Relaxed structures: P-3m1 ZrTe2(0001) on P63/mmc K3As(0001)

9 cells of ZrTe2(0001) on 4 of K3As(0001), with [2-1-10] along [11-20]; the film is strained by −3.8% and −3.8% in the plane and +3.1% along its normal. The learned potential PET-MAD placed the film on the substrate, for up to three pairs of terminations. DFT then relaxed up to 6 Å on each side of the interface, with the rest of the substrate held and the rest of the film rigid, and the same atoms of each slab alone.

The interface (20 As, 60 K, 36 Te and 18 Zr atoms), relaxed in r2SCAN+rVV10:
134
Lattice="11.5095 0 0 -5.7547 9.9675 0 0 0 50.4" pbc="T T F"
K 0.006 3.327 6.539
K 5.761 3.327 6.539
K -2.871 8.311 6.539
K 2.884 8.311 6.539
K 0.006 0.001 8.297
K 5.761 0.001 8.297
As 2.871 1.655 8.292
As 8.626 1.655 8.292
K -2.871 4.985 8.297
K 2.884 4.985 8.297
As -0.006 6.639 8.292
As 5.749 6.639 8.292
K -0.001 3.322 10.037
K 5.753 3.322 10.037
K -2.879 8.306 10.037
K 2.876 8.306 10.037
K 2.877 1.661 11.721
K 8.632 1.661 11.721
K 0 6.645 11.721
K 5.755 6.645 11.721
K 0 0 13.43
K 5.755 0 13.43
As 0 3.322 13.43
As 5.755 3.322 13.43
K -2.877 4.984 13.43
K 2.877 4.984 13.43
As -2.877 8.306 13.43
As 2.877 8.306 13.43
K 2.877 1.661 15.14
K 8.632 1.661 15.14
K 0 6.645 15.14
K 5.755 6.645 15.14
K 0 3.322 16.806
K 5.755 3.322 16.806
K -2.877 8.306 16.806
K 2.877 8.306 16.806
K 0 0 18.515
K 5.755 0 18.515
As 2.877 1.661 18.515
As 8.632 1.661 18.515
K -2.877 4.984 18.515
K 2.877 4.984 18.515
As 0 6.645 18.515
As 5.755 6.645 18.515
K 0 3.322 20.225
K 5.755 3.322 20.225
K -2.877 8.306 20.225
K 2.877 8.306 20.225
K 2.877 1.661 21.892
K 8.632 1.661 21.892
K 0 6.645 21.892
K 5.755 6.645 21.892
K 0 0 23.6
K 5.755 0 23.6
As 0 3.322 23.6
As 5.755 3.322 23.6
K -2.877 4.984 23.6
K 2.877 4.984 23.6
As -2.877 8.306 23.6
As 2.877 8.306 23.6
K 2.877 1.661 25.31
K 8.632 1.661 25.31
K 0 6.645 25.31
K 5.755 6.645 25.31
K -0.207 3.192 27.117
K 5.968 3.19 27.12
K -2.873 8.315 27.128
K 2.886 8.554 27.12
K 2.878 4.982 27.686
As 8.64 1.661 28.519
As 2.884 1.713 28.614
As 0.046 6.618 28.617
As 5.71 6.615 28.612
K 5.944 0.11 29.702
K 11.337 0.098 29.691
K 8.629 4.779 29.671
K 0.802 3.777 30.548
K 2.88 7.368 30.55
K 4.958 3.785 30.552
K -2.862 8.291 30.562
Te -0.984 2.738 33.226
Te 2.881 2.741 33.211
Te 6.751 2.736 33.226
Te -2.869 6.051 33.213
Te 0.953 6.084 33.21
Te 4.812 6.086 33.213
Te -4.812 9.412 33.215
Te -0.931 9.409 33.215
Te 2.881 9.434 33.227
Zr 2.887 0.541 35.068
Zr 6.727 0.54 35.092
Zr 10.548 0.546 35.095
Zr 0.964 3.863 35.069
Zr 4.807 3.857 35.063
Zr 8.643 3.855 35.093
Zr -0.949 7.182 35.07
Zr 2.881 7.184 35.069
Zr 6.72 7.18 35.068
Te 0.985 1.641 36.894
Te 4.807 1.644 36.894
Te 8.649 1.639 36.917
Te -0.937 4.968 36.899
Te 2.896 4.963 36.89
Te 6.725 4.967 36.893
Te -2.859 8.285 36.882
Te 0.975 8.279 36.898
Te 4.816 8.278 36.893
Te -0.917 2.736 40.096
Te 2.92 2.736 40.096
Te 6.756 2.736 40.096
Te -2.835 6.059 40.096
Te 1.002 6.059 40.096
Te 4.838 6.059 40.096
Te -4.753 9.381 40.096
Te -0.917 9.381 40.096
Te 2.92 9.381 40.096
Zr 2.919 0.51 41.939
Zr 6.756 0.51 41.939
Zr 10.592 0.51 41.939
Zr 1.001 3.833 41.939
Zr 4.837 3.833 41.939
Zr 8.674 3.833 41.939
Zr -0.917 7.156 41.939
Zr 2.919 7.156 41.939
Zr 6.756 7.156 41.939
Te 1.007 1.628 43.785
Te 4.843 1.628 43.785
Te 8.68 1.628 43.785
Te -0.911 4.95 43.785
Te 2.925 4.95 43.785
Te 6.762 4.95 43.785
Te -2.83 8.273 43.785
Te 1.007 8.273 43.785
Te 4.843 8.273 43.785

The strained slab of P-3m1 ZrTe2(0001) alone (36 Te and 18 Zr atoms), relaxed in r2SCAN+rVV10:
54
Lattice="11.5095 0 0 -5.7547 9.9675 0 0 0 24" pbc="T T F"
Te -0.947 2.749 6.676
Te 6.727 2.75 6.677
Te 2.89 2.751 6.676
Te -2.865 6.072 6.677
Te 0.971 6.071 6.676
Te 4.808 6.071 6.676
Te -4.784 9.394 6.676
Te -0.946 9.394 6.676
Te 2.889 9.395 6.677
Zr 2.891 0.534 8.524
Zr 6.727 0.531 8.525
Zr 10.564 0.532 8.525
Zr 0.97 3.855 8.524
Zr 4.808 3.856 8.524
Zr 8.644 3.854 8.524
Zr -0.948 7.178 8.525
Zr 2.89 7.177 8.523
Zr 6.727 7.178 8.526
Te 0.974 1.644 10.368
Te 4.809 1.644 10.368
Te 8.647 1.644 10.369
Te -0.944 4.966 10.369
Te 2.892 4.967 10.368
Te 6.729 4.966 10.368
Te -2.863 8.289 10.369
Te 0.974 8.289 10.368
Te 4.81 8.289 10.368
Te -0.936 2.753 13.635
Te 2.901 2.753 13.635
Te 6.737 2.753 13.635
Te -2.854 6.076 13.635
Te 0.982 6.076 13.635
Te 4.819 6.076 13.635
Te -4.772 9.398 13.635
Te -0.936 9.398 13.635
Te 2.901 9.398 13.635
Zr 2.9 0.528 15.478
Zr 6.736 0.528 15.478
Zr 10.573 0.528 15.478
Zr 0.982 3.85 15.478
Zr 4.818 3.85 15.478
Zr 8.655 3.85 15.478
Zr -0.937 7.173 15.478
Zr 2.9 7.173 15.478
Zr 6.736 7.173 15.478
Te 0.988 1.645 17.324
Te 4.824 1.645 17.324
Te 8.661 1.645 17.324
Te -0.931 4.968 17.324
Te 2.906 4.968 17.324
Te 6.742 4.968 17.324
Te -2.849 8.29 17.324
Te 0.988 8.29 17.324
Te 4.824 8.29 17.324
